Relaxed structures from a DFT study of a stack of ZrO2/SiO2 on Si(001)

They can include metastable forms and reference structures, such as a clean host or a free molecule. Learned potentials proposed many of the starting structures, and made any amorphous part.

A periodic cell (H4O130Si122Zr33), relaxed in r2SCAN:
289
Lattice="10.8885 0 0 0 10.8885 0 1.0815 -0.3679 38.1182" pbc="T T T"
O 2.861 2.733 0.159
O 8.322 8.116 0.221
Si 4.04 3.858 0.3
Si 9.463 9.274 0.292
Si 1.598 1.737 0.432
Si 2.005 7.046 0.401
Si 4.104 9.385 0.436
Si 7.203 6.975 0.518
Si 7.516 1.802 0.586
Si 9.188 3.582 0.624
Si 2.829 0.054 1.63
Si 0.246 8.15 1.567
Si 8.486 0.025 1.739
Si 5.679 2.784 1.67
Si 3.035 5.463 1.741
Si 8.312 5.387 1.817
Si 5.636 8.198 1.765
Si 0.107 2.766 1.872
Si 4.275 1.38 2.994
Si 9.787 6.796 3.02
Si 1.534 9.534 3.021
Si 1.566 4.159 3.091
Si 7.036 9.576 3.07
Si 9.789 1.299 3.216
Si 6.931 4.105 3.18
Si 4.346 6.806 3.151
Si 5.631 0.03 4.407
Si 2.933 2.74 4.398
Si 2.916 8.192 4.409
Si 8.406 8.169 4.392
Si 8.353 2.709 4.464
Si 0.218 5.492 4.463
Si 0.26 10.839 4.516
Si 5.649 5.469 4.557
Si 1.61 1.374 5.813
Si 6.984 1.365 5.807
Si 4.254 4.083 5.826
Si 9.737 4.094 5.8
Si 1.571 6.848 5.807
Si 7.061 6.838 5.829
Si 4.288 9.545 5.788
Si 9.738 9.5 5.82
Si 8.364 -0.001 7.14
Si 2.954 0.02 7.186
Si 0.217 2.73 7.158
Si 5.639 2.732 7.165
Si 2.913 5.473 7.161
Si 8.396 5.452 7.19
Si 0.208 8.161 7.19
Si 5.664 8.193 7.164
Si 9.719 1.363 8.505
Si 1.564 4.117 8.521
Si 7.001 4.085 8.527
Si 4.296 6.811 8.521
Si 1.572 9.53 8.528
Si 7.03 9.548 8.533
Si 4.317 1.381 8.552
Si 9.746 6.81 8.566
Si 5.696 0.026 9.899
Si 11.058 -0.019 9.861
Si 8.349 2.709 9.883
Si 2.956 2.786 9.868
Si 5.65 5.447 9.893
Si 11.099 5.444 9.916
Si 2.952 8.181 9.887
Si 8.369 8.178 9.909
Si 1.563 1.383 11.107
Si 9.685 4.086 11.23
Si 4.355 9.537 11.23
Si 7.028 1.361 11.32
Si 4.319 4.106 11.306
Si 1.586 6.821 11.251
Si 6.991 6.816 11.257
Si 9.707 9.539 11.301
Si 2.968 0.088 12.436
Si 11.061 2.657 12.47
Si 2.965 5.514 12.64
Si 8.34 5.461 12.614
Si 11.11 8.175 12.614
Si 8.33 -0.037 12.732
Si 5.679 2.73 12.695
Si 5.681 8.183 12.666
Si 1.53 4.042 13.751
Si 1.669 9.609 13.781
Si 4.28 1.312 13.969
Si 9.784 1.327 13.968
Si 9.733 6.817 13.971
Si 7.013 4.121 14.072
Si 4.255 6.918 14.083
Si 7.001 9.484 14.193
Si 2.625 2.517 15.107
Si 10.94 5.185 15.114
Si 0.558 0.185 15.201
Si 8.729 2.97 15.235
Si 3.277 8.77 15.257
Si 5.092 10.4 15.28
Si 5.848 5.767 15.354
Si 8.24 7.849 15.499
O 1.568 1.39 15.652
O 9.847 4.087 15.722
O 7.059 6.767 15.807
H 0.844 5.815 16.193
O 3.058 3.332 16.446
O 8.179 2.197 16.568
O 11.196 10.244 16.598
H 5.366 -0.056 16.681
O 2.483 8.64 16.72
O 5.106 5.417 16.764
O 8.907 8.11 16.986
Si 1.282 9.357 17.569
O 6.481 3.574 17.94
Si 2.588 3.388 17.994
O 10.024 5.926 18.02
Si 7.863 2.737 18.061
O 1.067 3.991 18.108
Si 5.308 4.663 18.17
Si 9.779 7.516 18.232
O 11.221 8.25 18.267
O 2.662 1.905 18.607
O 9.23 3.489 18.55
O 3.824 4.212 18.679
Si 10.505 4.514 18.68
O 1.972 10.26 18.719
O 7.455 1.533 19.032
O 5.927 5.595 19.343
Si 2.064 0.756 19.557
O 8.995 7.755 19.66
O 11.452 1.256 19.944
O 6.64 10.115 20.032
Si 7.53 0.572 20.314
O 10.742 4.773 20.251
O 9.12 0.256 20.5
O 2.946 0.571 20.896
Si 6.379 5.214 20.854
Si 10.388 1.027 21.115
O 7.832 4.57 21.113
Si 9.198 8.018 21.255
Zr 5.967 8.831 21.363
O 5.303 4.161 21.495
O 6.359 6.678 21.569
O 10.392 8.967 21.593
O 7.075 1.232 21.709
O 3.267 5.755 21.742
O 10.029 2.418 21.933
Zr 9.73 4.478 21.865
O 4.12 8.238 21.963
O 9.331 6.617 22.12
O 7.859 8.612 22.073
O 2.871 3.141 22.206
O 1.531 7.654 22.249
Si 3.911 4.362 22.259
O 11.042 0.284 22.405
Si 3.009 7.172 22.463
O 5.329 10.327 22.642
Zr 3.174 1.023 22.816
O 11.309 4.817 23.206
Zr 0.675 9.219 23.191
Zr 7.587 6.649 23.394
O 2.566 9.956 23.365
Zr 6.589 0.867 23.613
O 4.901 1.973 23.681
O 1.621 1.804 23.817
O 3.87 4.585 23.916
O 6.473 5.024 23.923
Zr 10.437 1.538 24.044
O 8.866 4.879 24
O 8.419 2.006 24.084
O 3.339 7.194 24.131
O 5.884 7.632 24.121
Zr 1.863 3.826 24.226
Zr 4.427 9.206 24.223
Zr 10.43 6.022 24.825
O 11.463 7.835 24.777
O 10.64 10.606 24.838
O 8.729 7.465 24.865
O 6.25 10.149 24.961
Zr 7.529 3.63 25.138
Zr 5.033 5.942 25.088
O 3.73 0.311 25.175
O 10.993 3.092 25.334
O 6.597 1.681 25.644
O 1.386 5.468 25.562
Zr 4.546 2.212 25.835
O 2.718 3.027 25.991
O 5.6 4.02 26.051
Zr 2.138 7.307 26.135
O 3.727 8.748 26.139
O 6.706 6.277 26.441
O 3.762 6.019 26.64
O 8.598 9.772 26.622
O 9.783 6.001 26.707
Zr 6.799 -0.225 26.861
Zr 8.3 7.596 26.881
Zr 10.518 10.412 26.914
O 1.48 0.788 26.998
O 8.008 3.751 27.046
O 1.295 9.128 27.006
Zr 3.042 10.462 27.029
O 9.932 1.466 27.144
Zr 0.943 2.74 27.243
O 4.728 0.878 27.471
O 6.482 8.831 27.694
Zr 6.507 4.91 28.023
O 9.987 7.967 28.128
O 1.872 6.85 28.193
O 7.284 1.126 28.323
O 10.405 3.934 28.332
O 2.261 3.752 28.453
Zr 8.908 2.485 28.555
O 4.912 3.655 28.587
Zr 3.362 5.465 28.643
O 8.031 6.193 28.683
Zr 9.97 5.884 28.89
O 5.214 6.388 28.999
O 2.824 9.657 29.009
O 10.622 10.346 29.031
Zr 0.851 8.528 29.135
Zr 5.614 1.864 29.366
O 0.871 1.885 29.529
O 7.307 3.463 29.565
Zr 5.783 8.33 29.551
O 5.416 10.501 29.838
O 3.717 1.501 30.035
O 11.047 6.982 30.283
Zr 2.334 2.961 30.371
O 9.24 1.858 30.467
O 2.861 5.113 30.534
O 7.399 8.215 30.559
Zr 3.592 10.353 30.692
Zr 10.887 0.491 30.773
O 9.558 4.656 30.922
O 4.437 8.48 31.091
O 0.979 9.389 31.054
O 5.849 2.496 31.427
Zr 7.924 3.25 31.586
O 1.95 0.896 31.795
O 1.053 3.687 31.872
Si 7.706 8.419 32.133
O 3.523 3.395 32.241
Si 10.579 4.517 32.156
O 7.072 4.954 32.258
Zr 11.172 7.912 32.341
O 9.172 7.876 32.41
O 9.871 0.067 32.478
O 2.42 7.227 32.455
O 7.44 9.965 32.509
Si 4.838 2.604 32.703
Zr 2.526 5.191 32.661
O 7.817 1.714 32.837
O 11.226 5.842 32.803
O 3.186 9.855 32.899
O 6.513 7.598 32.96
Si 8.399 0.245 33.125
O 4.26 1.128 33.088
Si 2.742 0.499 33.181
O 4.737 5.947 33.176
Zr 4.078 7.981 33.184
O 9.763 3.618 33.275
Si 6.384 5.947 33.297
O 5.446 3.318 34.04
O 11.2 8.738 34.151
O 1.919 0.799 34.503
O 2.412 5.213 34.627
O 8.256 0.067 34.749
O 7.198 5.835 34.706
Si 9.985 3.452 34.93
O 3.402 7.62 35.036
O 11.509 2.897 35.276
O 9.252 7.478 35.447
O 8.791 2.516 35.455
O 3.486 2.552 35.525
O 9.643 4.922 35.499
Si 1.956 1.967 35.638
Si 5.115 2.804 35.569
Si 10.745 8.151 35.578
O 6.2 1.576 35.721
Si 8.488 6.066 35.678
Si 2.424 6.459 35.658
Si 7.813 1.25 35.758
O 11.809 6.992 35.951
O 5.441 3.81 36.814
O 10.799 9.237 36.815
O 1.868 1.271 37.101
O 2.856 5.882 37.116
O 7.859 6.002 37.176
O 8.16 0.787 37.258
H 5.835 9.587 37.343
H 10.757 3.638 37.415
O 4.105 7.88 38.078

A periodic cell (H4O130Si122Zr33), relaxed in HSE06:
289
Lattice="10.8885 0 0 0 10.8885 0 1.0815 -0.3679 38.1182" pbc="T T T"
O 2.861 2.714 0.178
O 8.324 8.104 0.239
Si 4.038 3.838 0.306
Si 9.466 9.258 0.293
Si 1.601 1.717 0.437
Si 2.008 7.043 0.392
Si 7.204 6.966 0.522
Si 4.107 9.381 0.454
Si 7.512 1.789 0.595
Si 9.179 3.564 0.645
Si 2.829 0.044 1.647
Si 0.247 8.137 1.569
Si 8.484 0.008 1.738
Si 5.675 2.769 1.68
Si 3.03 5.451 1.734
Si 8.307 5.376 1.826
Si 5.636 8.184 1.772
Si 0.106 2.748 1.874
Si 4.273 1.37 3.005
Si 9.787 6.785 3.022
Si 1.53 9.521 3.026
Si 1.563 4.148 3.089
Si 7.036 9.563 3.074
Si 9.785 1.283 3.216
Si 6.925 4.094 3.184
Si 4.342 6.79 3.15
Si 5.631 0.018 4.409
Si 2.929 2.732 4.4
Si 2.914 8.178 4.409
Si 8.406 8.157 4.394
Si 8.351 2.697 4.46
Si 0.216 5.478 4.461
Si 0.256 10.826 4.519
Si 5.644 5.456 4.56
Si 1.607 1.364 5.811
Si 6.983 1.355 5.805
Si 4.25 4.072 5.829
Si 9.734 4.082 5.796
Si 1.569 6.836 5.805
Si 7.058 6.827 5.828
Si 4.286 9.533 5.787
Si 9.735 9.489 5.822
Si 8.362 -0.011 7.138
Si 2.952 0.009 7.182
Si 0.214 2.72 7.155
Si 5.637 2.721 7.163
Si 8.394 5.44 7.185
Si 2.909 5.464 7.159
Si 0.207 8.149 7.187
Si 5.662 8.182 7.161
Si 4.314 1.371 8.549
Si 9.716 1.354 8.5
Si 1.56 4.107 8.516
Si 6.999 4.074 8.521
Si 4.294 6.802 8.516
Si 1.571 9.521 8.522
Si 7.027 9.539 8.528
Si 9.744 6.799 8.562
Si 5.694 0.017 9.894
Si 11.056 -0.028 9.852
Si 8.348 2.7 9.877
Si 2.953 2.777 9.861
Si 5.648 5.438 9.884
Si 11.098 5.435 9.91
Si 2.952 8.174 9.882
Si 8.367 8.169 9.902
Si 1.559 1.373 11.098
Si 9.683 4.078 11.223
Si 1.585 6.814 11.243
Si 6.987 6.808 11.247
Si 4.354 9.528 11.227
Si 7.026 1.352 11.313
Si 4.316 4.099 11.297
Si 9.706 9.53 11.29
Si 2.967 0.082 12.426
Si 11.059 2.648 12.46
Si 2.967 5.511 12.631
Si 8.337 5.456 12.601
Si 11.108 8.167 12.602
Si 8.329 -0.046 12.721
Si 5.675 2.724 12.683
Si 5.681 8.172 12.66
Si 1.529 4.037 13.734
Si 1.668 9.601 13.768
Si 4.276 1.309 13.957
Si 9.78 1.319 13.957
Si 9.729 6.813 13.958
Si 7.01 4.117 14.056
Si 4.256 6.912 14.081
Si 7.004 9.471 14.179
Si 2.621 2.516 15.096
Si 10.93 5.174 15.091
Si 0.559 0.18 15.184
Si 8.72 2.961 15.221
Si 3.28 8.772 15.242
Si 5.096 10.394 15.254
Si 5.855 5.76 15.351
Si 8.244 7.843 15.498
O 1.564 1.388 15.621
O 9.836 4.08 15.689
O 7.063 6.763 15.791
H 0.823 5.795 16.182
O 3.034 3.325 16.443
O 8.173 2.2 16.56
O 11.208 10.251 16.588
H 5.372 -0.068 16.656
O 2.498 8.663 16.713
O 5.134 5.401 16.766
O 8.91 8.097 16.987
Si 1.293 9.372 17.561
Si 2.58 3.393 17.993
O 6.476 3.546 17.956
O 10.042 5.938 18.043
Si 7.868 2.729 18.057
O 1.067 4.007 18.125
Si 5.316 4.648 18.174
Si 9.793 7.526 18.236
O 11.231 8.263 18.25
O 9.225 3.502 18.529
O 2.642 1.915 18.616
O 3.825 4.209 18.664
Si 10.501 4.518 18.692
O 1.971 10.272 18.722
O 7.489 1.522 19.036
O 5.933 5.569 19.356
Si 2.053 0.765 19.565
O 9.031 7.776 19.674
O 11.438 1.247 19.957
O 6.642 10.118 20.052
Si 7.529 0.575 20.33
O 10.709 4.747 20.268
O 9.113 0.258 20.546
O 2.93 0.599 20.909
Si 6.369 5.209 20.875
Si 10.387 1.03 21.14
O 7.816 4.565 21.157
Si 9.2 8.011 21.276
Zr 5.973 8.827 21.37
O 5.279 4.175 21.518
O 6.351 6.676 21.578
O 7.058 1.241 21.716
O 10.371 8.963 21.668
O 3.253 5.778 21.767
Zr 9.715 4.479 21.888
O 10.031 2.42 21.959
O 4.134 8.251 21.974
O 9.319 6.604 22.128
O 7.85 8.588 22.078
O 2.852 3.17 22.24
Si 3.893 4.386 22.284
O 1.546 7.696 22.261
O 11.05 0.293 22.425
Si 3.015 7.2 22.479
O 5.382 10.295 22.665
Zr 3.136 1.048 22.826
O 11.278 4.811 23.235
Zr 0.689 9.24 23.215
Zr 7.576 6.651 23.404
O 2.584 9.978 23.37
Zr 6.577 0.879 23.615
O 4.873 1.949 23.676
O 1.603 1.832 23.819
O 3.856 4.607 23.937
O 6.466 5.039 23.942
O 8.851 4.894 24.02
Zr 10.432 1.558 24.053
O 8.412 2.016 24.098
O 3.344 7.222 24.144
O 5.881 7.633 24.144
Zr 4.434 9.222 24.236
Zr 1.85 3.844 24.254
Zr 10.42 6.042 24.829
O 11.458 7.85 24.782
O 8.718 7.46 24.873
O 10.639 10.639 24.851
O 6.232 10.177 24.988
Zr 7.509 3.64 25.144
Zr 5.031 5.949 25.104
O 3.713 0.325 25.199
O 11.002 3.084 25.358
O 6.574 1.704 25.625
O 1.374 5.496 25.556
Zr 4.534 2.207 25.825
O 2.712 3.034 25.995
O 5.589 4.029 26.058
Zr 2.138 7.325 26.139
O 3.708 8.774 26.141
O 6.699 6.288 26.455
O 3.751 6.04 26.638
O 8.605 9.78 26.632
O 9.781 6.018 26.707
Zr 6.81 -0.221 26.868
Zr 8.303 7.597 26.885
Zr 10.523 10.436 26.918
O 1.476 0.796 27.005
O 7.99 3.764 27.042
O 1.286 9.141 27.012
Zr 3.031 10.476 27.04
O 9.938 1.476 27.171
Zr 0.941 2.739 27.262
O 4.716 0.905 27.467
O 6.496 8.849 27.7
Zr 6.504 4.926 28.022
O 9.981 7.956 28.136
O 1.894 6.881 28.191
O 7.266 1.153 28.306
O 10.394 3.94 28.33
Zr 8.893 2.503 28.545
O 2.255 3.771 28.453
O 4.918 3.682 28.602
Zr 3.362 5.48 28.64
O 8.033 6.195 28.675
Zr 9.964 5.889 28.88
O 5.208 6.407 28.986
O 2.801 9.693 29.022
O 10.627 10.348 29.018
Zr 0.837 8.531 29.129
Zr 5.607 1.89 29.352
O 0.89 1.892 29.532
Zr 5.785 8.341 29.545
O 7.304 3.47 29.563
O 5.411 10.505 29.81
O 3.73 1.521 30.038
O 11.049 6.971 30.262
O 9.242 1.862 30.435
Zr 2.345 2.974 30.361
O 2.872 5.114 30.521
O 7.39 8.234 30.553
Zr 3.615 10.371 30.68
Zr 10.887 0.495 30.752
O 9.558 4.639 30.938
O 0.926 9.377 31.044
O 4.446 8.499 31.074
O 5.855 2.5 31.421
Zr 7.925 3.255 31.572
O 1.952 0.878 31.777
O 1.073 3.696 31.856
Si 7.718 8.43 32.121
O 3.532 3.41 32.224
Si 10.594 4.507 32.158
O 7.084 4.943 32.273
Zr 11.169 7.9 32.327
O 2.431 7.227 32.436
O 9.182 7.882 32.379
O 9.883 0.097 32.456
O 7.464 9.973 32.505
Zr 2.532 5.198 32.642
Si 4.837 2.609 32.69
O 7.835 1.726 32.815
O 11.245 5.839 32.781
O 6.533 7.603 32.948
O 3.203 9.857 32.876
Si 8.417 0.26 33.111
O 4.252 1.135 33.062
Si 2.743 0.494 33.163
O 4.757 5.966 33.16
Zr 4.079 7.979 33.158
O 9.805 3.611 33.291
Si 6.401 5.957 33.293
O 5.434 3.307 34.038
O 11.189 8.72 34.135
O 1.927 0.796 34.489
O 2.436 5.232 34.6
O 8.275 0.081 34.734
O 7.208 5.847 34.705
Si 10.008 3.446 34.942
O 3.422 7.634 35.01
O 11.528 2.887 35.301
O 3.498 2.525 35.533
O 8.816 2.508 35.457
O 9.645 4.911 35.509
O 9.268 7.462 35.452
Si 1.969 1.944 35.642
Si 5.122 2.786 35.566
Si 2.45 6.472 35.635
Si 10.757 8.141 35.57
O 6.22 1.573 35.706
Si 8.495 6.059 35.683
Si 7.831 1.25 35.755
O 11.836 6.997 35.931
O 5.441 3.78 36.822
O 10.804 9.214 36.817
O 1.887 1.24 37.1
O 2.879 5.901 37.095
O 7.865 6 37.178
O 8.164 0.792 37.257
H 10.736 3.615 37.431
H 5.837 9.587 37.364
O 4.104 7.884 38.097
